Relaxed structures: amorphous In38Sn33Mg15Zn14 oxide

A learned potential made each cell by melting and quenching, and DFT then relaxed it at 0 K.

A cell of the glass, with its volume free (In16Mg6O62Sn13Zn6), relaxed in r2SCAN+rVV10:
103
Lattice="10.834 0 0 0 10.834 0 0 0 10.834" pbc="T T T"
O 8.418 10.472 0.141
O 1.795 4.201 0.276
O 6.863 2.469 0.628
Zn 3.62 4.715 0.738
O 6.258 8.802 0.733
O 4.648 0.593 0.826
Sn 9.698 9.099 0.929
In 8.706 1.527 1.038
Mg 9.879 6.125 1.178
O 10.646 2.389 1.331
O 7.77 5.471 1.286
O 5.158 6.361 1.264
O 0.401 7.786 1.389
O 3.752 8.576 1.611
O 1.697 10.539 1.562
Sn 6.939 7.213 1.898
Mg 1.108 3.955 2.087
In 6.563 3.862 2.15
Sn 5.092 10.043 2.16
O 9.859 10.616 2.336
O 8.733 7.971 2.352
O 4.556 4.221 2.485
Sn 0.688 1.046 2.656
O 10.463 5.11 2.724
O 2.169 2.402 2.79
O 7.998 2.343 2.952
O 2.288 5.279 3.013
Sn 4.159 6.275 3.134
In 2.16 9.128 3.082
O 6.729 10.204 3.274
O 5.816 7.456 3.517
O 3.956 10.174 3.795
In 9.163 3.974 3.919
Zn 9.405 9.052 3.917
O 10.511 2.351 4.006
O 7.185 4.714 4.01
In 0.697 6.333 4.14
In 3.132 3.552 4.229
O 2.945 7.498 4.203
O 0.407 8.412 4.255
In 7.458 0.951 4.433
O 1.314 0.125 4.479
O 4.781 2.204 4.749
Mg 3.257 0.774 4.917
Mg 5.992 8.873 4.892
O 4.228 5.273 4.993
O 9.322 0.032 5.171
O 9.75 5.447 5.31
O 8.027 8.183 5.259
In 5.895 3.972 5.508
Sn 0.16 1.497 5.713
O 2.024 2.471 5.803
O 1.564 5.717 5.964
Zn 8.139 6.319 6.032
O 6.626 10.445 6.044
O 7.21 2.321 6.102
Mg 0.958 9.374 6.054
Sn 3.302 6.838 6.23
O 5.001 7.943 6.304
Sn 8.459 9.64 6.604
O 3.639 0.325 6.827
O 9.958 2.854 6.828
O 6.499 5.528 6.833
In 5.482 1.21 6.919
O 2.363 8.44 6.949
In 10.822 4.834 7.065
O 10.237 8.757 7.069
O 0.839 0.36 7.2
O 4.701 3.188 7.344
Zn 6.137 7.5 7.762
In 2.55 2.041 7.851
O 9.138 5.926 7.938
O 8.704 0.19 8.032
In 8.247 2.312 8.009
O 3.705 5.817 7.963
Zn 3.602 9.527 7.958
O 7.871 8.462 8.22
O 1.25 3.788 8.447
Sn 5.364 4.76 8.456
Sn 9.854 7.668 8.698
O 6.443 1.063 8.889
O 7.132 3.799 8.938
In 10.564 0.294 8.974
O 0.767 6.763 9.021
O 5.302 8.961 8.986
Zn 2.203 5.39 9.184
O 3.744 1.314 9.357
O 6.099 6.407 9.503
In 7.06 9.952 9.533
O 1.269 1.375 9.838
O 9.467 2.047 9.763
In 8.068 5.386 9.886
O 2.999 9.297 9.912
O 10.686 9.289 9.92
Sn 0.312 3.163 10.238
O 4.693 3.89 10.195
Sn 5.322 1.989 10.303
In 1.573 7.991 10.529
O 9.931 4.732 10.571
O 3.098 6.507 10.597
O 8.975 7.394 10.559
Sn 4.616 7.835 10.599
Mg 2.762 0.275 10.766

A cell of the glass, with its volume free (In14Mg6O58Sn13Zn5), relaxed in r2SCAN+rVV10:
96
Lattice="10.604 0 0 0 10.604 0 0 0 10.604" pbc="T T T"
Mg 4.139 5.554 0.114
In 4.74 2.318 0.207
O 0.408 4.833 0.195
Sn 7.179 4.827 0.453
O 2.631 6.939 0.772
Zn 9.735 9.3 0.822
O 1.063 2.258 0.859
O 3.347 3.874 0.926
O 4.165 0.378 0.961
Sn 7.571 0.86 1.041
O 7.778 9.455 1.1
In 9.863 3.253 1.256
O 6.478 2.902 1.391
O 7.507 6.827 1.443
O 5.265 8.45 1.372
Sn 2.098 0.389 1.469
O 5.513 5.364 1.679
O 10.525 7.508 1.761
O 0.274 10.352 1.914
O 8.591 4.678 2.065
O 8.866 1.737 2.333
O 2.821 9.337 2.506
Mg 2.439 3.692 2.688
Sn 4.743 10.087 2.75
O 6.392 0.653 2.778
O 2.911 1.674 2.76
Sn 9.156 6.501 2.751
In 1.982 7.362 2.817
Sn 5.849 7.04 2.898
In 5.757 3.688 3.145
O 1.277 5.365 3.15
O 3.854 6.65 3.609
Zn 10.454 9.911 3.641
O 7.792 7.457 3.838
O 5.531 8.687 4.041
In 7.927 1.216 4.148
O 1.19 2.926 4.118
O 3.933 3.671 4.153
O 6.1 5.482 4.357
O 0.706 8.268 4.503
O 4.1 0.209 4.637
O 9.507 5.594 4.554
Sn 2.579 1.532 4.727
O 7.112 3.008 4.715
O 8.822 10.128 4.678
Sn 0.606 4.616 4.915
O 0.837 0.469 5.04
Sn 4.124 5.461 5.231
In 7.802 5.12 5.627
In 7.721 8.567 5.609
In 4.337 8.983 5.8
O 2.179 5.226 5.981
Sn 0.66 9.406 6.187
O 10.158 3.626 6.335
Zn 6.178 2.9 6.362
O 6.176 9.742 6.402
O 4.079 7.04 6.534
O 2.583 2.016 6.695
O 2.551 9.476 6.737
Zn 0.515 2.031 6.822
O 5.017 4.499 6.779
O 7.473 6.8 6.827
O 9.524 8.69 6.925
O 7.631 4.095 7.484
O 7.911 1.035 7.75
O 5.358 1.905 7.706
In 2.29 6.437 7.662
O 0.427 0.262 7.755
Mg 3.83 3.272 7.804
Sn 6.144 0.069 8.182
Mg 6.143 5.723 8.199
O 0 6.065 8.235
Mg 8.932 7.219 8.238
In 2.679 0.36 8.284
In 9.629 4.24 8.377
In 9.139 10.119 8.543
O 0.528 2.809 8.791
O 4.398 9.883 8.795
Mg 7.134 2.665 8.851
O 2.986 4.89 8.931
O 7.249 9.074 8.886
O 2.009 7.93 8.969
O 3.183 2.185 9.367
O 7.687 6.236 9.567
O 5.75 4.151 9.697
O 5.163 7.041 9.714
O 9.748 8.338 9.746
Zn 0.347 1.147 9.862
O 6.398 1.161 10.036
O 8.523 3.496 10.133
Sn 1.891 3.643 10.1
O 1.795 10.391 10.174
In 0.669 6.916 10.297
In 3.622 8.512 10.262
O 9.204 0.639 10.355
Sn 6.838 8.009 10.533

A cell of the glass, with its volume free (In16Mg6O62Sn13Zn6), relaxed in r2SCAN+rVV10:
103
Lattice="11.0391 0 0 0 11.0391 0 0 0 11.0391" pbc="T T T"
O 2.118 2.472 0.03
Sn 6.553 3.239 0.01
O 10.098 6.818 0.204
Sn 5.887 7.526 0.219
O 4.024 0.42 0.276
In 3.255 9.493 0.416
O 1.507 10.666 0.426
O 7.017 1.39 0.53
In 3.41 4.252 0.599
Sn 8.984 8.449 0.82
O 10.936 4.231 0.885
O 7.953 4.427 0.969
In 1.029 6.976 1.011
Zn 5.729 0.097 1.179
Zn 8.611 0.975 1.418
O 10.506 1.252 1.385
O 5.247 9.174 1.397
O 5.456 4.029 1.471
O 7.537 7.19 1.463
Mg 2.945 1.409 1.718
O 2.749 7.914 1.707
O 8.247 10.061 1.811
O 10.788 8.589 1.936
Mg 0.372 10.538 1.934
O 5.178 6.496 1.974
O 2.97 3.531 2.46
Sn 6.996 5.537 2.618
O 4.84 1.111 2.738
Zn 10.484 4.775 2.708
O 1.667 0.883 3.034
O 0.919 6.098 3.039
Mg 4.985 3.006 3.063
Sn 4.205 7.957 3.078
O 8.855 1.347 3.402
Mg 10.91 1.613 3.431
O 8.94 5.797 3.386
O 3.208 9.762 3.502
O 6.8 3.714 3.723
In 10.977 7.873 3.897
In 8.653 10.354 3.852
O 10.801 10.536 3.86
In 2.623 4.945 3.991
O 10.51 3.404 4.085
In 5.002 10.725 4.2
O 5.545 8.677 4.439
O 3.65 6.649 4.52
In 8.514 2.922 4.636
O 6.609 6.205 4.622
O 8.973 8.418 4.551
Sn 1.757 10.683 4.641
O 4.22 3.563 4.763
O 6.955 10.966 4.94
Sn 8.497 6.609 5.333
O 1.21 8.816 5.314
In 6.043 4.086 5.742
Zn 10.844 4.495 5.679
O 10.676 6.639 5.723
O 1.246 1.203 5.806
O 1.789 4.29 5.781
Mg 5.114 7.08 5.815
O 3.626 0.043 5.863
O 8.774 4.749 6.008
In 3.143 2.349 6.128
In 6.932 9.441 6.314
O 7.591 2.547 6.489
Sn 0.683 7.858 7.008
O 5.989 5.68 7.114
O 8.031 7.776 7.088
O 5.229 8.623 7.14
O 4.971 2.838 7.174
O 10.779 3.38 7.394
Mg 0.604 1.591 7.613
O 2.614 8.254 7.609
Sn 3.842 9.944 7.622
O 7.719 10.789 7.717
Zn 6.465 1.411 7.753
In 1.55 4.474 7.882
In 8.767 3.663 7.963
O 10.752 9.293 8.008
O 2.31 2.531 8.114
O 3.372 5.433 8.29
O 0.869 6.389 8.365
O 4.943 0.353 8.455
Zn 7.198 6.605 8.544
In 5.148 4.434 8.598
O 2.332 10.753 8.697
In 8.709 9.386 8.766
O 8.779 5.537 8.955
O 6.97 3.16 9.083
Sn 2.742 7.034 9.292
O 0.03 0.971 9.37
In 3.449 1.442 9.571
Sn 0.656 10.104 9.73
O 9.619 3.164 9.96
O 6.002 5.88 10.052
O 4.277 8.165 10.062
O 4.586 3.18 10.217
O 7.534 8.311 10.175
O 1.528 8.323 10.298
O 9.832 9.725 10.509
Sn 9.426 5.025 10.765
O 2.306 5.759 10.847
Sn 0.137 2.331 10.917

A cell of the glass, with its volume free (In14Mg6O58Sn13Zn5), relaxed in r2SCAN+rVV10:
96
Lattice="10.7594 0 0 0 10.7594 0 0 0 10.7594" pbc="T T T"
In 3.247 3.822 0.015
O 3.424 5.854 0.007
In 8.479 1.648 0.126
In 1.712 7.175 0.143
In 4.546 9.483 0.163
O 9.261 10.544 0.229
O 0.368 8.714 0.324
Sn 7.69 7.258 0.434
Zn 2.137 0.762 0.465
O 8.518 5.363 0.485
O 4.001 0.583 0.727
O 5.229 3.312 0.667
O 6.803 0.68 0.952
O 6.202 8.486 1.138
O 2.204 2.593 1.155
Mg 0.301 2.643 1.4
O 3.537 8.206 1.504
Mg 4.652 6.375 1.72
Sn 10.243 9.731 1.809
O 0.724 0.605 1.878
Sn 5.258 1.655 1.942
O 9.102 2.599 1.892
O 8.66 8.385 1.875
Zn 9.168 4.677 2.2
O 1.471 6.925 2.217
O 0.294 4.336 2.287
Sn 7.126 9.828 2.287
O 6.438 6.019 2.594
O 5.402 10.65 2.93
O 3.372 5.123 3.026
O 8.69 0.037 3.201
Sn 2.479 8.373 3.199
O 6.608 2.453 3.278
O 0.47 9.068 3.433
O 3.705 2.076 3.458
Zn 6.658 4.354 3.487
Sn 1.315 5.435 3.486
In 1.778 1.145 3.634
Sn 8.755 2.052 3.812
O 8.583 4.079 4.11
O 10.259 6.304 4.108
O 6.878 8.899 4.146
O 2.779 10.155 4.051
Zn 6.433 7.03 4.228
O 4.327 7.766 4.214
O 10.753 1.725 4.465
Sn 3.847 3.764 4.477
In 4.726 9.856 4.695
O 1.814 7.343 4.969
O 1.891 4.3 5.068
O 5.466 4.672 5.103
Sn 10.644 8.004 5.106
Zn 9.098 5.4 5.388
In 7.817 10.201 5.443
O 9.785 9.609 5.747
O 8.455 1.454 5.771
O 7.452 6.371 5.811
O 5.828 0.164 6.003
In 3.651 7.122 6.108
Mg 10.463 0.666 6.174
O 3.599 2.935 6.352
O 9.94 6.818 6.745
O 3.806 9.135 6.763
Mg 6.204 5.064 6.899
O 1.521 0.747 6.967
Sn 2.056 4.012 7.124
O 7.375 9.063 7.181
O 5.286 6.724 7.325
O 2.477 5.942 7.437
O 0.141 3.682 7.589
Sn 8.061 7.251 7.599
Mg 8.095 1.742 7.763
O 0.741 8.744 7.831
Sn 5.654 10.033 7.83
Mg 0.772 6.822 7.962
Sn 2.349 9.945 8.044
In 4.6 2.169 8.076
O 9.671 0.643 8.15
O 7.916 5.374 8.299
O 6.421 1.067 8.403
O 5.346 4.061 8.411
O 3.98 0.243 8.611
In 0.65 1.833 8.701
O 2.639 3.031 8.873
In 4.494 6.887 9.187
O 5.667 8.756 9.328
In 10.166 9.606 9.335
O 8.071 3.007 9.37
In 9.727 4.571 9.46
O 8.641 7.928 9.465
O 2.973 8.379 9.509
O 1.34 0.08 9.637
O 0.498 5.957 9.64
In 6.607 4.318 10.052
O 10.48 2.763 10.316
O 6.016 6.244 10.559

A cell of the glass, with its volume free (In16Mg6O62Sn13Zn6), relaxed in r2SCAN+rVV10:
103
Lattice="10.9918 0 0 0 10.9918 0 0 0 10.9918" pbc="T T T"
O 1.267 7.798 0.132
O 5.396 1.165 0.232
Sn 9.112 0.562 0.376
In 1.323 5.567 0.438
O 4.984 7.515 0.492
Sn 6.578 8.746 0.744
O 3.438 9.801 0.667
O 10.572 10.218 0.686
In 6.271 3.028 0.924
Mg 10.392 8.204 0.908
Sn 8.435 5.615 1.061
O 7.533 10.441 1.188
In 3.611 0.819 1.299
O 10.38 6.173 1.318
O 6.462 5.145 1.38
O 8.066 7.593 1.488
O 2.855 6.194 1.833
O 0.958 4.015 1.868
Sn 3.598 8.1 1.887
O 3.664 2.771 2.216
O 9.493 1.181 2.29
O 5.475 9.212 2.427
O 8.767 4.427 2.628
In 10.901 10.71 2.724
Mg 6.469 0.041 2.779
O 1.816 0.708 2.807
O 10.393 8.63 2.834
O 6.597 2.19 2.892
Sn 1.738 2.698 3.071
Mg 6.051 5.785 3.183
O 2.373 9.07 3.236
Mg 8.596 2.59 3.254
In 10.658 5.038 3.301
O 4.521 0.588 3.391
Zn 8.551 8.289 3.368
O 4.517 7.099 3.547
Sn 4.876 2.622 3.964
In 3.114 5.577 4.104
O 0.042 2.945 4.153
O 1.15 6.246 4.164
O 7.454 9.853 4.152
O 7.291 6.884 4.281
O 5.141 4.594 4.411
Sn 3.086 10.536 4.396
In 0.498 8.164 4.54
O 2.918 3.328 4.595
In 5.803 8.456 4.589
O 10.773 10.429 4.874
O 8.573 2.622 5.177
O 9.776 5.123 5.32
O 9.484 8.012 5.336
O 4.619 9.907 5.531
In 8.788 10.104 5.736
O 2.417 0.76 5.795
O 5.552 2.025 5.8
O 2.01 8.988 5.836
Sn 8.412 6.375 5.914
Sn 10.279 3.236 6.09
Zn 2.31 2.632 6.33
O 5.109 7.405 6.308
O 3.163 5.727 6.425
O 0.975 4.071 6.568
O 7.084 4.856 6.615
Mg 5.172 5.426 6.554
Sn 7.284 2.78 6.729
In 0.84 10.673 6.736
In 5.816 0.03 6.808
O 7.827 0.756 6.865
Sn 3.131 7.696 6.905
O 7.062 9.244 7.126
O 0.136 1.574 7.297
O 9.909 9.949 7.56
O 9.051 3.139 7.791
O 8.357 6.978 7.805
O 1.277 7.185 7.81
Mg 9.399 0.953 8.227
O 2.793 3.007 8.171
In 1.751 5.052 8.166
Zn 5.774 7.898 8.188
O 6.344 2.595 8.504
O 4.906 0.298 8.637
O 5.519 5.92 8.588
O 3.892 8.48 8.553
Sn 8.458 8.93 8.65
Zn 7.384 5.441 8.672
O 1.496 10.087 8.704
In 1.14 2.165 9.333
In 4.384 2.344 9.312
Sn 0.749 8.351 9.328
O 8.276 10.841 9.531
In 3.409 10.211 9.621
Zn 6.71 0.972 9.737
O 0.455 4.164 9.745
Zn 9.474 3.444 9.79
O 6.871 8.408 9.793
O 2.698 5.732 9.852
O 9.855 8.176 9.875
O 10.277 1.578 9.965
O 8.426 5.013 10.189
O 2.724 1.223 10.335
In 4.646 5.76 10.487
O 4.76 3.768 10.723
O 7.986 2.256 10.984

A cell of the glass, with its volume free (In14Mg6O58Sn13Zn5), relaxed in r2SCAN+rVV10:
96
Lattice="10.6608 0 0 0 10.6608 0 0 0 10.6608" pbc="T T T"
O 4.221 7.22 0.032
O 1.166 0.053 0.122
O 9.362 8.973 0.136
O 0.355 3.693 0.325
Sn 8.095 7.409 0.358
O 7.122 0.704 0.631
In 5.019 5.368 0.768
O 9.476 6.051 1.117
O 1.553 7.728 1.096
O 7.901 3.221 1.195
In 2.312 3.617 1.403
O 6.844 6.159 1.375
O 4.022 9.968 1.518
In 6.002 10.08 1.761
O 4.475 3.667 2.024
Zn 8.105 1.598 2.174
In 0.405 6.48 2.311
In 8.226 4.796 2.43
In 3.119 8.367 2.373
O 7.452 8.617 2.41
O 1.108 2.42 2.66
O 1.952 5.168 2.737
O 4.525 6.634 2.693
O 9.531 0.638 2.993
O 6.325 1.036 3.137
O 1.581 9.784 3.341
Sn 6.188 7.347 3.525
Sn 5.201 2.741 3.635
O 10.052 5.014 3.632
In 8.934 9.457 3.689
Sn 0.761 0.883 3.825
O 7.102 3.482 3.924
O 7.771 6.247 3.938
O 10.205 7.741 3.862
O 5.192 9.158 3.91
Zn 0.876 3.853 4.079
Zn 3.286 5.615 4.075
O 3.559 1.869 4.246
O 2.667 7.533 4.325
Zn 6.239 0.03 4.855
O 4.537 4.423 5.028
Sn 1.096 8.611 5.015
Sn 9.376 6.149 5.196
O 10.453 10.155 5.22
O 0.944 2.215 5.39
O 7.728 9.542 5.395
O 5.683 7.095 5.505
O 1.879 4.761 5.605
In 4.126 8.581 5.76
O 5.956 1.66 5.893
Sn 7.459 3.026 5.867
In 3.021 2.908 5.961
O 9.064 4.327 6.029
O 2.429 9.705 6.046
O 8.914 1.736 6.271
O 0.401 7.084 6.26
O 8.474 6.919 6.74
Sn 5.019 5.549 6.758
Mg 6.985 8.206 6.847
In 9.187 10.484 6.905
In 10.361 3.04 7.105
O 6.516 4.266 7.075
O 3.448 6.919 7.069
O 5.368 9.456 7.262
Sn 1.731 5.887 7.351
O 3.448 1.631 7.562
Mg 5.395 0.785 7.733
O 3.586 4.352 7.706
In 1.917 0.001 7.794
Mg 7.734 5.47 8.099
O 6.031 6.703 8.132
Mg 9.81 7.729 8.068
O 0.122 9.536 8.088
O 0.515 4.592 8.17
O 8.197 9.165 8.158
O 0.658 1.632 8.285
O 7.236 1.079 8.559
O 8.664 3.813 8.902
O 1.049 7.009 9.036
In 4.891 8.266 9.058
O 3.055 9.431 9.125
Sn 3.984 3.092 9.265
O 8.78 6.549 9.353
O 4.876 1.293 9.667
Mg 10.05 5.003 9.849
Sn 8.058 10.28 9.839
O 5.799 3.872 9.902
Sn 7.464 2.601 9.952
O 9.218 1.298 10.194
Mg 0.685 8.91 10.172
Sn 0.442 1.842 10.28
Zn 2.449 6.603 10.286
O 6.604 8.816 10.427
O 2.548 2.234 10.461
O 3.205 4.743 10.451
In 3.278 0.258 10.576
